Relaxed structures from a DFT study of these cases:
- a 2-atom Ir cluster on Pt(111)
- a single Ir adatom on Pt(111)
- a 3-atom Ir cluster on Pt(111)
- a 4-atom Ir cluster on Pt(111)
- a 5-atom Ir cluster on Pt(111)
- a 6-atom Ir cluster on Pt(111)

They can include metastable forms and reference structures, such as a clean host or a free molecule. Learned potentials proposed many of the starting structures, and made any amorphous part.

A slab (IrPt64, net moment 8.5 μB), relaxed in r2SCAN+rVV10 with the first 32 atoms held:
65
Lattice="11.1036 0 0 5.5518 9.616 0 0 0 25.3" pbc="T T F"
Pt 1.388 0.801 2
Pt 4.164 0.801 2
Pt 6.94 0.801 2
Pt 9.716 0.801 2
Pt 2.776 3.205 2
Pt 5.552 3.205 2
Pt 8.328 3.205 2
Pt 11.104 3.205 2
Pt 4.164 5.609 2
Pt 6.94 5.609 2
Pt 9.716 5.609 2
Pt 12.492 5.609 2
Pt 5.552 8.013 2
Pt 8.328 8.013 2
Pt 11.104 8.013 2
Pt 13.879 8.013 2
Pt 2.776 1.603 4.266
Pt 5.552 1.603 4.266
Pt 8.328 1.603 4.266
Pt 11.104 1.603 4.266
Pt 4.164 4.007 4.266
Pt 6.94 4.007 4.266
Pt 9.716 4.007 4.266
Pt 12.492 4.007 4.266
Pt 5.552 6.411 4.266
Pt 8.328 6.411 4.266
Pt 11.104 6.411 4.266
Pt 13.879 6.411 4.266
Pt 6.94 8.815 4.266
Pt 9.716 8.815 4.266
Pt 12.492 8.815 4.266
Pt 15.267 8.815 4.266
Pt 0.021 0.013 6.524
Pt 5.539 0.014 6.525
Pt 6.94 2.407 6.504
Pt 9.725 2.407 6.504
Pt 2.781 4.79 6.525
Pt 5.554 4.808 6.504
Pt 8.332 4.811 6.502
Pt 11.111 4.808 6.504
Pt 6.947 7.219 6.504
Pt 9.719 7.22 6.504
Pt 12.5 7.217 6.491
Pt 15.268 7.217 6.491
Pt 13.884 9.615 6.491
Pt 2.781 0.022 6.56
Pt 1.409 2.398 6.56
Pt 4.152 2.397 6.562
Pt 7.012 0.803 8.792
Pt 9.661 0.803 8.791
Pt 5.57 3.217 8.782
Pt 8.337 3.225 8.794
Pt 11.103 3.217 8.783
Pt 6.96 5.609 8.794
Pt 9.714 5.609 8.793
Pt 4.2 5.673 8.792
Pt 12.474 5.673 8.791
Pt 5.525 7.966 8.791
Pt 8.337 8.008 8.783
Pt 11.15 7.967 8.791
Pt 13.889 8.02 8.811
Pt 1.198 0.693 8.851
Pt 4.371 0.692 8.857
Pt 2.784 3.441 8.858
Ir 2.783 1.607 10.455

A slab (IrPt64, net moment 2.1 μB), relaxed in RPBE with the first 32 atoms held:
65
Lattice="11.2939 0 0 5.6469 9.7808 0 0 0 25.7336" pbc="T T F"
Pt 1.412 0.815 2.034
Pt 4.235 0.815 2.034
Pt 7.059 0.815 2.034
Pt 9.883 0.815 2.034
Pt 2.824 3.26 2.034
Pt 5.647 3.26 2.034
Pt 8.471 3.26 2.034
Pt 11.294 3.26 2.034
Pt 4.235 5.705 2.034
Pt 7.059 5.705 2.034
Pt 9.883 5.705 2.034
Pt 12.706 5.705 2.034
Pt 5.647 8.15 2.034
Pt 8.471 8.15 2.034
Pt 11.294 8.15 2.034
Pt 14.117 8.15 2.034
Pt 2.824 1.631 4.339
Pt 5.647 1.631 4.339
Pt 8.471 1.631 4.339
Pt 11.294 1.631 4.339
Pt 4.235 4.076 4.339
Pt 7.059 4.076 4.339
Pt 9.883 4.076 4.339
Pt 12.706 4.076 4.339
Pt 5.647 6.521 4.339
Pt 8.471 6.521 4.339
Pt 11.294 6.521 4.339
Pt 14.117 6.521 4.339
Pt 7.059 8.966 4.339
Pt 9.883 8.966 4.339
Pt 12.706 8.966 4.339
Pt 15.529 8.966 4.339
Pt 0.024 0.014 6.633
Pt 5.626 0.015 6.634
Pt 7.055 2.446 6.611
Pt 9.889 2.446 6.611
Pt 2.825 4.866 6.634
Pt 5.646 4.888 6.611
Pt 8.472 4.892 6.608
Pt 11.299 4.888 6.611
Pt 7.063 7.342 6.611
Pt 9.882 7.342 6.611
Pt 12.711 7.339 6.596
Pt 15.527 7.339 6.596
Pt 14.119 9.778 6.596
Pt 2.825 0.021 6.672
Pt 1.431 2.437 6.673
Pt 4.22 2.437 6.674
Pt 7.129 0.814 8.93
Pt 9.82 0.814 8.93
Pt 5.659 3.268 8.924
Pt 8.475 3.278 8.934
Pt 11.29 3.268 8.923
Pt 7.075 5.702 8.934
Pt 9.874 5.702 8.934
Pt 4.268 5.768 8.93
Pt 12.681 5.768 8.93
Pt 5.614 8.099 8.929
Pt 8.475 8.145 8.923
Pt 11.335 8.099 8.93
Pt 14.122 8.154 8.948
Pt 1.207 0.698 9.014
Pt 4.449 0.697 9.018
Pt 2.828 3.506 9.018
Ir 2.826 1.632 10.624

A slab (IrPt64, net moment 1.2 μB), relaxed in PBEsol with the first 32 atoms held:
65
Lattice="11.0829 0 0 5.5415 9.5981 0 0 0 25.2529" pbc="T T F"
Pt 1.386 0.799 1.996
Pt 4.156 0.799 1.996
Pt 6.927 0.799 1.996
Pt 9.698 0.799 1.996
Pt 2.771 3.199 1.996
Pt 5.542 3.199 1.996
Pt 8.312 3.199 1.996
Pt 11.083 3.199 1.996
Pt 4.156 5.599 1.996
Pt 6.927 5.599 1.996
Pt 9.698 5.599 1.996
Pt 12.469 5.599 1.996
Pt 5.542 7.998 1.996
Pt 8.312 7.998 1.996
Pt 11.083 7.998 1.996
Pt 13.853 7.998 1.996
Pt 2.771 1.6 4.258
Pt 5.542 1.6 4.258
Pt 8.312 1.6 4.258
Pt 11.083 1.6 4.258
Pt 4.156 4 4.258
Pt 6.927 4 4.258
Pt 9.698 4 4.258
Pt 12.469 4 4.258
Pt 5.542 6.399 4.258
Pt 8.312 6.399 4.258
Pt 11.083 6.399 4.258
Pt 13.853 6.399 4.258
Pt 6.927 8.799 4.258
Pt 9.698 8.799 4.258
Pt 12.469 8.799 4.258
Pt 15.239 8.799 4.258
Pt 0.018 0.011 6.503
Pt 5.526 0.011 6.504
Pt 6.924 2.401 6.492
Pt 9.703 2.401 6.492
Pt 2.772 4.781 6.504
Pt 5.541 4.797 6.492
Pt 8.314 4.801 6.487
Pt 11.086 4.797 6.492
Pt 6.931 7.203 6.492
Pt 9.697 7.204 6.492
Pt 12.473 7.202 6.476
Pt 15.236 7.202 6.476
Pt 13.855 9.595 6.476
Pt 2.772 0.019 6.551
Pt 1.402 2.392 6.551
Pt 4.143 2.392 6.552
Pt 1.19 0.688 8.835
Pt 4.359 0.688 8.838
Pt 6.991 0.799 8.761
Pt 9.64 0.799 8.76
Pt 5.55 3.205 8.762
Pt 8.316 3.216 8.766
Pt 11.082 3.205 8.762
Pt 2.774 3.432 8.838
Pt 6.942 5.595 8.766
Pt 9.689 5.595 8.766
Pt 4.187 5.656 8.761
Pt 12.445 5.656 8.76
Pt 5.511 7.95 8.76
Pt 8.316 7.996 8.762
Pt 11.12 7.95 8.76
Pt 13.857 8.001 8.776
Ir 2.773 1.601 10.434

A slab (Ir2Pt64, net moment 3.9 μB), relaxed in r2SCAN+rVV10 with the first 32 atoms held:
66
Lattice="11.1036 0 0 5.5518 9.616 0 0 0 25.3" pbc="T T F"
Pt 1.388 0.801 2
Pt 4.164 0.801 2
Pt 6.94 0.801 2
Pt 9.716 0.801 2
Pt 2.776 3.205 2
Pt 5.552 3.205 2
Pt 8.328 3.205 2
Pt 11.104 3.205 2
Pt 4.164 5.609 2
Pt 6.94 5.609 2
Pt 9.716 5.609 2
Pt 12.492 5.609 2
Pt 5.552 8.013 2
Pt 8.328 8.013 2
Pt 11.104 8.013 2
Pt 13.879 8.013 2
Pt 2.776 1.603 4.266
Pt 5.552 1.603 4.266
Pt 8.328 1.603 4.266
Pt 11.104 1.603 4.266
Pt 4.164 4.007 4.266
Pt 6.94 4.007 4.266
Pt 9.716 4.007 4.266
Pt 12.492 4.007 4.266
Pt 5.552 6.411 4.266
Pt 8.328 6.411 4.266
Pt 11.104 6.411 4.266
Pt 13.879 6.411 4.266
Pt 6.94 8.815 4.266
Pt 9.716 8.815 4.266
Pt 12.492 8.815 4.266
Pt 15.267 8.815 4.266
Pt 5.576 0.017 6.526
Pt 8.341 0.024 6.55
Pt 11.089 0.005 6.527
Pt 1.407 2.396 6.49
Pt 4.19 2.417 6.526
Pt 9.731 2.406 6.521
Pt 2.795 4.814 6.509
Pt 5.579 4.809 6.55
Pt 8.337 4.821 6.521
Pt 11.123 4.819 6.507
Pt 4.168 7.215 6.515
Pt 6.936 7.198 6.527
Pt 9.717 7.233 6.49
Pt 12.506 7.227 6.509
Pt 8.319 9.611 6.49
Pt 6.953 2.412 6.563
Pt 8.531 3.324 8.705
Pt 6.798 0.717 8.835
Pt 1.403 0.794 8.815
Pt 4.086 0.757 8.789
Pt 5.407 3.127 8.835
Pt 2.743 3.213 8.8
Pt 11.206 3.222 8.783
Pt 4.173 5.615 8.809
Pt 12.531 5.633 8.805
Pt 9.781 5.691 8.783
Pt 5.557 8.017 8.816
Pt 8.328 8.031 8.816
Pt 11.094 7.983 8.8
Pt 13.889 8.02 8.809
Pt 9.811 0.758 8.91
Pt 6.949 5.715 8.911
Ir 8.148 1.736 10.656
Ir 6.964 3.785 10.656

A slab (Ir2Pt64, net moment 4.1 μB), relaxed in r2SCAN+rVV10 with the first 32 atoms held:
66
Lattice="11.1036 0 0 5.5518 9.616 0 0 0 25.3" pbc="T T F"
Pt 1.388 0.801 2
Pt 4.164 0.801 2
Pt 6.94 0.801 2
Pt 9.716 0.801 2
Pt 2.776 3.205 2
Pt 5.552 3.205 2
Pt 8.328 3.205 2
Pt 11.104 3.205 2
Pt 4.164 5.609 2
Pt 6.94 5.609 2
Pt 9.716 5.609 2
Pt 12.492 5.609 2
Pt 5.552 8.013 2
Pt 8.328 8.013 2
Pt 11.104 8.013 2
Pt 13.879 8.013 2
Pt 2.776 1.603 4.266
Pt 5.552 1.603 4.266
Pt 8.328 1.603 4.266
Pt 11.104 1.603 4.266
Pt 4.164 4.007 4.266
Pt 6.94 4.007 4.266
Pt 9.716 4.007 4.266
Pt 12.492 4.007 4.266
Pt 5.552 6.411 4.266
Pt 8.328 6.411 4.266
Pt 11.104 6.411 4.266
Pt 13.879 6.411 4.266
Pt 6.94 8.815 4.266
Pt 9.716 8.815 4.266
Pt 12.492 8.815 4.266
Pt 15.267 8.815 4.266
Pt 0 0 6.506
Pt 2.779 0.001 6.505
Pt 1.39 2.407 6.506
Pt 4.166 2.408 6.506
Pt 6.944 2.407 6.495
Pt 9.714 2.407 6.493
Pt 5.533 4.821 6.529
Pt 8.329 4.805 6.494
Pt 11.125 4.82 6.523
Pt 13.88 4.822 6.548
Pt 6.94 7.211 6.506
Pt 9.72 7.212 6.507
Pt 15.258 7.207 6.544
Pt 11.108 9.615 6.507
Pt 13.881 9.594 6.526
Pt 12.506 7.205 6.551
Pt 1.404 0.797 8.795
Pt 4.161 0.797 8.796
Pt 6.925 0.846 8.795
Pt 9.743 0.848 8.795
Pt 2.785 3.187 8.782
Pt 5.584 3.169 8.796
Pt 8.333 3.207 8.802
Pt 11.082 3.166 8.794
Pt 4.319 5.532 8.849
Pt 6.993 5.607 8.796
Pt 9.674 5.607 8.793
Pt 5.577 8.024 8.781
Pt 8.335 8.025 8.795
Pt 11.097 8.024 8.783
Pt 12.346 5.515 8.857
Pt 13.898 8.191 8.851
Ir 13.866 6.417 10.56
Ir 14.068 6.431 12.782

A slab (Ir2Pt64, net moment 1.3 μB), relaxed in r2SCAN+rVV10 with the first 32 atoms held:
66
Lattice="11.1036 0 0 5.5518 9.616 0 0 0 25.3" pbc="T T F"
Pt 1.388 0.801 2
Pt 4.164 0.801 2
Pt 6.94 0.801 2
Pt 9.716 0.801 2
Pt 2.776 3.205 2
Pt 5.552 3.205 2
Pt 8.328 3.205 2
Pt 11.104 3.205 2
Pt 4.164 5.609 2
Pt 6.94 5.609 2
Pt 9.716 5.609 2
Pt 12.492 5.609 2
Pt 5.552 8.013 2
Pt 8.328 8.013 2
Pt 11.104 8.013 2
Pt 13.879 8.013 2
Pt 2.776 1.603 4.266
Pt 5.552 1.603 4.266
Pt 8.328 1.603 4.266
Pt 11.104 1.603 4.266
Pt 4.164 4.007 4.266
Pt 6.94 4.007 4.266
Pt 9.716 4.007 4.266
Pt 12.492 4.007 4.266
Pt 5.552 6.411 4.266
Pt 8.328 6.411 4.266
Pt 11.104 6.411 4.266
Pt 13.879 6.411 4.266
Pt 6.94 8.815 4.266
Pt 9.716 8.815 4.266
Pt 12.492 8.815 4.266
Pt 15.267 8.815 4.266
Pt 8.335 0.004 6.514
Pt 11.101 0.003 6.513
Pt 1.395 2.407 6.503
Pt 4.166 2.405 6.502
Pt 6.936 2.408 6.502
Pt 9.717 2.399 6.513
Pt 2.777 4.809 6.502
Pt 5.553 4.808 6.502
Pt 8.337 4.805 6.52
Pt 11.098 4.804 6.524
Pt 4.166 7.206 6.502
Pt 6.942 7.219 6.519
Pt 12.493 7.221 6.526
Pt 8.323 9.612 6.52
Pt 11.113 9.612 6.522
Pt 9.718 7.212 6.551
Pt 1.371 0.834 8.803
Pt 4.168 0.833 8.78
Pt 6.965 0.834 8.804
Pt 9.719 0.8 8.813
Pt 2.785 3.209 8.799
Pt 5.551 3.208 8.798
Pt 8.313 3.171 8.804
Pt 11.126 3.167 8.805
Pt 9.721 5.483 8.813
Pt 4.167 5.603 8.799
Pt 6.918 5.594 8.78
Pt 12.521 5.593 8.785
Pt 5.517 8.012 8.803
Pt 13.925 8.014 8.806
Pt 8.226 8.075 8.807
Pt 11.217 8.075 8.814
Ir 9.723 7.209 10.588
Ir 9.678 7.223 12.801

A slab (Ir2Pt64, net moment 1.4 μB), relaxed in RPBE with the first 32 atoms held:
66
Lattice="11.2939 0 0 5.6469 9.7808 0 0 0 25.7336" pbc="T T F"
Pt 1.412 0.815 2.034
Pt 4.235 0.815 2.034
Pt 7.059 0.815 2.034
Pt 9.883 0.815 2.034
Pt 2.824 3.26 2.034
Pt 5.647 3.26 2.034
Pt 8.471 3.26 2.034
Pt 11.294 3.26 2.034
Pt 4.235 5.705 2.034
Pt 7.059 5.705 2.034
Pt 9.883 5.705 2.034
Pt 12.706 5.705 2.034
Pt 5.647 8.15 2.034
Pt 8.471 8.15 2.034
Pt 11.294 8.15 2.034
Pt 14.117 8.15 2.034
Pt 2.824 1.631 4.339
Pt 5.647 1.631 4.339
Pt 8.471 1.631 4.339
Pt 11.294 1.631 4.339
Pt 4.235 4.076 4.339
Pt 7.059 4.076 4.339
Pt 9.883 4.076 4.339
Pt 12.706 4.076 4.339
Pt 5.647 6.521 4.339
Pt 8.471 6.521 4.339
Pt 11.294 6.521 4.339
Pt 14.117 6.521 4.339
Pt 7.059 8.966 4.339
Pt 9.883 8.966 4.339
Pt 12.706 8.966 4.339
Pt 15.529 8.966 4.339
Pt 5.67 0.016 6.632
Pt 11.271 0.003 6.637
Pt 1.428 2.433 6.592
Pt 9.893 2.445 6.629
Pt 4.26 2.458 6.633
Pt 2.84 4.895 6.612
Pt 8.475 4.901 6.629
Pt 11.309 4.9 6.608
Pt 4.236 7.337 6.621
Pt 7.049 7.315 6.637
Pt 12.717 7.348 6.612
Pt 9.879 7.356 6.592
Pt 8.456 9.773 6.594
Pt 8.48 0.023 6.657
Pt 7.068 2.451 6.671
Pt 5.672 4.888 6.657
Pt 8.682 3.383 8.845
Pt 4.145 0.764 8.927
Pt 2.786 3.266 8.933
Pt 11.402 3.278 8.916
Pt 4.244 5.711 8.948
Pt 12.744 5.729 8.941
Pt 9.951 5.791 8.916
Pt 11.279 8.116 8.933
Pt 14.126 8.156 8.948
Pt 6.898 0.72 8.987
Pt 1.42 0.803 8.953
Pt 5.484 3.17 8.987
Pt 5.649 8.153 8.956
Pt 8.464 8.164 8.953
Pt 9.978 0.777 9.078
Pt 7.073 5.808 9.078
Ir 8.271 1.763 10.811
Ir 7.074 3.837 10.811

A slab (Ir2Pt64), relaxed in PBEsol with the first 32 atoms held:
66
Lattice="11.0829 0 0 5.5415 9.5981 0 0 0 25.2529" pbc="T T F"
Pt 1.386 0.799 1.996
Pt 4.156 0.799 1.996
Pt 6.927 0.799 1.996
Pt 9.698 0.799 1.996
Pt 2.771 3.199 1.996
Pt 5.542 3.199 1.996
Pt 8.312 3.199 1.996
Pt 11.083 3.199 1.996
Pt 4.156 5.599 1.996
Pt 6.927 5.599 1.996
Pt 9.698 5.599 1.996
Pt 12.469 5.599 1.996
Pt 5.542 7.998 1.996
Pt 8.312 7.998 1.996
Pt 11.083 7.998 1.996
Pt 13.853 7.998 1.996
Pt 2.771 1.6 4.258
Pt 5.542 1.6 4.258
Pt 8.312 1.6 4.258
Pt 11.083 1.6 4.258
Pt 4.156 4 4.258
Pt 6.927 4 4.258
Pt 9.698 4 4.258
Pt 12.469 4 4.258
Pt 5.542 6.399 4.258
Pt 8.312 6.399 4.258
Pt 11.083 6.399 4.258
Pt 13.853 6.399 4.258
Pt 6.927 8.799 4.258
Pt 9.698 8.799 4.258
Pt 12.469 8.799 4.258
Pt 15.239 8.799 4.258
Pt 5.557 0.011 6.504
Pt 8.321 0.02 6.534
Pt 11.062 -0.001 6.514
Pt 1.398 2.389 6.474
Pt 4.173 2.409 6.504
Pt 6.933 2.404 6.548
Pt 9.711 2.395 6.502
Pt 2.785 4.804 6.492
Pt 5.562 4.798 6.534
Pt 8.315 4.814 6.502
Pt 11.097 4.808 6.489
Pt 6.916 7.181 6.514
Pt 9.694 7.215 6.474
Pt 12.479 7.209 6.492
Pt 15.238 7.198 6.503
Pt 8.297 9.59 6.475
Pt 8.505 3.311 8.665
Pt 6.771 0.71 8.81
Pt 1.391 0.789 8.78
Pt 4.072 0.752 8.76
Pt 5.385 3.11 8.811
Pt 2.734 3.204 8.762
Pt 11.179 3.217 8.754
Pt 4.166 5.602 8.783
Pt 12.504 5.62 8.772
Pt 9.76 5.674 8.754
Pt 5.542 7.999 8.786
Pt 8.306 8.01 8.78
Pt 11.068 7.965 8.762
Pt 13.86 8.007 8.783
Pt 9.787 0.772 8.9
Pt 6.947 5.691 8.9
Ir 8.127 1.728 10.607
Ir 6.946 3.775 10.607

A slab (Ir2Pt64, net moment 1.5 μB), relaxed in RPBE with the first 32 atoms held:
66
Lattice="11.2939 0 0 5.6469 9.7808 0 0 0 25.7336" pbc="T T F"
Pt 1.412 0.815 2.034
Pt 4.235 0.815 2.034
Pt 7.059 0.815 2.034
Pt 9.883 0.815 2.034
Pt 2.824 3.26 2.034
Pt 5.647 3.26 2.034
Pt 8.471 3.26 2.034
Pt 11.294 3.26 2.034
Pt 4.235 5.705 2.034
Pt 7.059 5.705 2.034
Pt 9.883 5.705 2.034
Pt 12.706 5.705 2.034
Pt 5.647 8.15 2.034
Pt 8.471 8.15 2.034
Pt 11.294 8.15 2.034
Pt 14.117 8.15 2.034
Pt 2.824 1.631 4.339
Pt 5.647 1.631 4.339
Pt 8.471 1.631 4.339
Pt 11.294 1.631 4.339
Pt 4.235 4.076 4.339
Pt 7.059 4.076 4.339
Pt 9.883 4.076 4.339
Pt 12.706 4.076 4.339
Pt 5.647 6.521 4.339
Pt 8.471 6.521 4.339
Pt 11.294 6.521 4.339
Pt 14.117 6.521 4.339
Pt 7.059 8.966 4.339
Pt 9.883 8.966 4.339
Pt 12.706 8.966 4.339
Pt 15.529 8.966 4.339
Pt 2.824 0.001 6.613
Pt 5.65 0 6.612
Pt 4.236 2.449 6.612
Pt 7.062 2.447 6.601
Pt 9.88 2.447 6.601
Pt 12.706 2.449 6.612
Pt 5.621 4.907 6.641
Pt 8.47 4.888 6.601
Pt 11.32 4.906 6.638
Pt 7.056 7.335 6.612
Pt 9.885 7.335 6.611
Pt 5.645 9.779 6.612
Pt 14.118 9.752 6.64
Pt 14.118 4.906 6.659
Pt 12.72 7.329 6.658
Pt 15.517 7.328 6.66
Pt 1.42 0.812 8.938
Pt 4.23 0.812 8.938
Pt 7.045 0.854 8.936
Pt 9.9 0.853 8.936
Pt 2.825 3.235 8.922
Pt 5.673 3.229 8.937
Pt 11.271 3.227 8.935
Pt 8.472 3.261 8.941
Pt 7.1 5.701 8.937
Pt 9.842 5.701 8.935
Pt 5.67 8.164 8.922
Pt 8.472 8.159 8.938
Pt 11.272 8.165 8.922
Pt 4.372 5.627 9.038
Pt 12.572 5.628 9.025
Pt 14.118 8.308 9.031
Ir 14.108 6.521 10.787
Ir 14.083 6.525 12.997

A slab (Ir2Pt64, net moment 1.2 μB), relaxed in PBEsol with the first 32 atoms held:
66
Lattice="11.0829 0 0 5.5415 9.5981 0 0 0 25.2529" pbc="T T F"
Pt 1.386 0.799 1.996
Pt 4.156 0.799 1.996
Pt 6.927 0.799 1.996
Pt 9.698 0.799 1.996
Pt 2.771 3.199 1.996
Pt 5.542 3.199 1.996
Pt 8.312 3.199 1.996
Pt 11.083 3.199 1.996
Pt 4.156 5.599 1.996
Pt 6.927 5.599 1.996
Pt 9.698 5.599 1.996
Pt 12.469 5.599 1.996
Pt 5.542 7.998 1.996
Pt 8.312 7.998 1.996
Pt 11.083 7.998 1.996
Pt 13.853 7.998 1.996
Pt 2.771 1.6 4.258
Pt 5.542 1.6 4.258
Pt 8.312 1.6 4.258
Pt 11.083 1.6 4.258
Pt 4.156 4 4.258
Pt 6.927 4 4.258
Pt 9.698 4 4.258
Pt 12.469 4 4.258
Pt 5.542 6.399 4.258
Pt 8.312 6.399 4.258
Pt 11.083 6.399 4.258
Pt 13.853 6.399 4.258
Pt 6.927 8.799 4.258
Pt 9.698 8.799 4.258
Pt 12.469 8.799 4.258
Pt 15.239 8.799 4.258
Pt 2.77 0.001 6.492
Pt 5.543 0 6.492
Pt 4.155 2.402 6.492
Pt 6.929 2.402 6.481
Pt 9.695 2.401 6.48
Pt 12.469 2.402 6.492
Pt 5.52 4.812 6.511
Pt 8.312 4.797 6.481
Pt 11.104 4.811 6.51
Pt 13.855 4.813 6.535
Pt 6.924 7.199 6.492
Pt 9.699 7.198 6.491
Pt 12.48 7.193 6.533
Pt 15.227 7.192 6.536
Pt 5.54 9.597 6.492
Pt 13.853 9.575 6.511
Pt 1.391 0.796 8.768
Pt 4.149 0.797 8.769
Pt 6.911 0.836 8.765
Pt 9.712 0.835 8.764
Pt 2.77 3.176 8.757
Pt 5.564 3.17 8.765
Pt 8.312 3.2 8.768
Pt 11.06 3.169 8.764
Pt 12.338 5.526 8.843
Pt 6.963 5.595 8.765
Pt 9.659 5.596 8.764
Pt 5.56 8.01 8.758
Pt 8.311 8.006 8.768
Pt 11.061 8.011 8.757
Pt 13.851 8.149 8.849
Pt 4.286 5.522 8.857
Ir 13.847 6.399 10.583
Ir 13.798 6.404 12.755

A slab (Ir3Pt64, net moment 1.5 μB), relaxed in r2SCAN+rVV10 with the first 32 atoms held:
67
Lattice="11.1036 0 0 5.5518 9.616 0 0 0 25.3" pbc="T T F"
Pt 1.388 0.801 2
Pt 4.164 0.801 2
Pt 6.94 0.801 2
Pt 9.716 0.801 2
Pt 2.776 3.205 2
Pt 5.552 3.205 2
Pt 8.328 3.205 2
Pt 11.104 3.205 2
Pt 4.164 5.609 2
Pt 6.94 5.609 2
Pt 9.716 5.609 2
Pt 12.492 5.609 2
Pt 5.552 8.013 2
Pt 8.328 8.013 2
Pt 11.104 8.013 2
Pt 13.879 8.013 2
Pt 2.776 1.603 4.266
Pt 5.552 1.603 4.266
Pt 8.328 1.603 4.266
Pt 11.104 1.603 4.266
Pt 4.164 4.007 4.266
Pt 6.94 4.007 4.266
Pt 9.716 4.007 4.266
Pt 12.492 4.007 4.266
Pt 5.552 6.411 4.266
Pt 8.328 6.411 4.266
Pt 11.104 6.411 4.266
Pt 13.879 6.411 4.266
Pt 6.94 8.815 4.266
Pt 9.716 8.815 4.266
Pt 12.492 8.815 4.266
Pt 15.267 8.815 4.266
Pt 5.587 -0.001 6.51
Pt 11.071 -0.001 6.51
Pt 1.388 2.393 6.546
Pt 4.167 2.394 6.547
Pt 2.777 4.801 6.509
Pt 5.553 4.776 6.535
Pt 8.329 4.79 6.509
Pt 11.106 4.776 6.535
Pt 6.924 7.196 6.49
Pt 9.734 7.197 6.49
Pt 12.51 7.221 6.487
Pt 15.25 7.221 6.487
Pt 8.329 9.603 6.515
Pt 8.329 0.045 6.582
Pt 6.935 2.396 6.562
Pt 9.724 2.396 6.562
Pt 1.366 0.598 8.715
Pt 4.188 0.598 8.714
Pt 8.331 3.202 8.827
Pt 2.778 3.404 8.77
Pt 6.954 5.608 8.805
Pt 9.704 5.608 8.806
Pt 4.165 5.694 8.795
Pt 12.495 5.696 8.796
Pt 8.329 7.878 8.78
Pt 5.514 7.953 8.794
Pt 11.145 7.953 8.795
Pt 13.882 8.044 8.835
Pt 5.54 3.332 8.875
Pt 11.121 3.335 8.874
Pt 6.963 0.794 8.973
Pt 9.695 0.794 8.973
Ir 2.777 1.718 10.604
Ir 5.161 1.739 10.753
Ir 11.496 1.74 10.752

A slab (Ir3Pt64, net moment 8.4 μB), relaxed in r2SCAN+rVV10 with the first 32 atoms held:
67
Lattice="11.1036 0 0 5.5518 9.616 0 0 0 25.3" pbc="T T F"
Pt 1.388 0.801 2
Pt 4.164 0.801 2
Pt 6.94 0.801 2
Pt 9.716 0.801 2
Pt 2.776 3.205 2
Pt 5.552 3.205 2
Pt 8.328 3.205 2
Pt 11.104 3.205 2
Pt 4.164 5.609 2
Pt 6.94 5.609 2
Pt 9.716 5.609 2
Pt 12.492 5.609 2
Pt 5.552 8.013 2
Pt 8.328 8.013 2
Pt 11.104 8.013 2
Pt 13.879 8.013 2
Pt 2.776 1.603 4.266
Pt 5.552 1.603 4.266
Pt 8.328 1.603 4.266
Pt 11.104 1.603 4.266
Pt 4.164 4.007 4.266
Pt 6.94 4.007 4.266
Pt 9.716 4.007 4.266
Pt 12.492 4.007 4.266
Pt 5.552 6.411 4.266
Pt 8.328 6.411 4.266
Pt 11.104 6.411 4.266
Pt 13.879 6.411 4.266
Pt 6.94 8.815 4.266
Pt 9.716 8.815 4.266
Pt 12.492 8.815 4.266
Pt 15.267 8.815 4.266
Pt 2.776 0.001 6.509
Pt 8.335 0.003 6.529
Pt 11.099 0.001 6.531
Pt 4.163 2.406 6.508
Pt 6.952 2.412 6.496
Pt 9.717 2.392 6.529
Pt 12.479 2.41 6.499
Pt 5.557 4.814 6.528
Pt 8.318 4.816 6.529
Pt 11.112 4.813 6.529
Pt 13.871 4.813 6.528
Pt 4.164 7.213 6.547
Pt 6.938 7.208 6.531
Pt 9.714 7.199 6.499
Pt 12.491 7.203 6.528
Pt 11.105 9.615 6.508
Pt 4.166 5.432 8.734
Pt 5.717 8.109 8.745
Pt 13.726 8.105 8.734
Pt 4.174 0.808 8.809
Pt 1.433 0.858 8.808
Pt 6.914 0.86 8.802
Pt 2.753 3.152 8.802
Pt 5.589 3.155 8.802
Pt 8.345 3.216 8.822
Pt 11.096 3.213 8.828
Pt 9.718 5.6 8.828
Pt 8.398 8.025 8.808
Pt 11.045 8.021 8.803
Pt 9.724 0.898 8.927
Pt 7.026 5.569 8.927
Pt 12.406 5.56 8.926
Ir 5.411 6.491 10.727
Ir 14.014 6.489 10.722
Ir 15.266 8.654 10.727

A slab (Ir3Pt64, net moment 5.7 μB), relaxed in r2SCAN+rVV10 with the first 32 atoms held:
67
Lattice="11.1036 0 0 5.5518 9.616 0 0 0 25.3" pbc="T T F"
Pt 1.388 0.801 2
Pt 4.164 0.801 2
Pt 6.94 0.801 2
Pt 9.716 0.801 2
Pt 2.776 3.205 2
Pt 5.552 3.205 2
Pt 8.328 3.205 2
Pt 11.104 3.205 2
Pt 4.164 5.609 2
Pt 6.94 5.609 2
Pt 9.716 5.609 2
Pt 12.492 5.609 2
Pt 5.552 8.013 2
Pt 8.328 8.013 2
Pt 11.104 8.013 2
Pt 13.879 8.013 2
Pt 2.776 1.603 4.266
Pt 5.552 1.603 4.266
Pt 8.328 1.603 4.266
Pt 11.104 1.603 4.266
Pt 4.164 4.007 4.266
Pt 6.94 4.007 4.266
Pt 9.716 4.007 4.266
Pt 12.492 4.007 4.266
Pt 5.552 6.411 4.266
Pt 8.328 6.411 4.266
Pt 11.104 6.411 4.266
Pt 13.879 6.411 4.266
Pt 6.94 8.815 4.266
Pt 9.716 8.815 4.266
Pt 12.492 8.815 4.266
Pt 15.267 8.815 4.266
Pt 2.77 -0.001 6.52
Pt 5.535 0.01 6.51
Pt 8.326 0.016 6.491
Pt 1.405 2.405 6.533
Pt 4.151 2.423 6.547
Pt 6.918 2.414 6.517
Pt 9.724 2.396 6.49
Pt 8.304 4.816 6.519
Pt 11.086 4.797 6.49
Pt 13.865 4.807 6.522
Pt 6.912 7.207 6.547
Pt 9.695 7.216 6.51
Pt 12.471 7.22 6.504
Pt 15.257 7.218 6.525
Pt 5.555 9.596 6.532
Pt 5.54 4.81 6.565
Pt 3.955 5.718 8.714
Pt 1.362 0.805 8.823
Pt 4.139 0.808 8.81
Pt 6.939 0.764 8.802
Pt 9.699 0.816 8.81
Pt 5.694 3.106 8.837
Pt 8.388 3.159 8.796
Pt 11.072 3.195 8.811
Pt 7.089 5.519 8.84
Pt 9.738 5.611 8.802
Pt 12.378 5.629 8.785
Pt 8.303 8.016 8.81
Pt 11.048 8.034 8.806
Pt 13.795 8.085 8.786
Pt 2.658 3.159 8.913
Pt 5.526 8.121 8.908
Ir 4.258 4.036 10.628
Ir 5.561 6.3 10.627
Ir 4.659 5.311 12.551
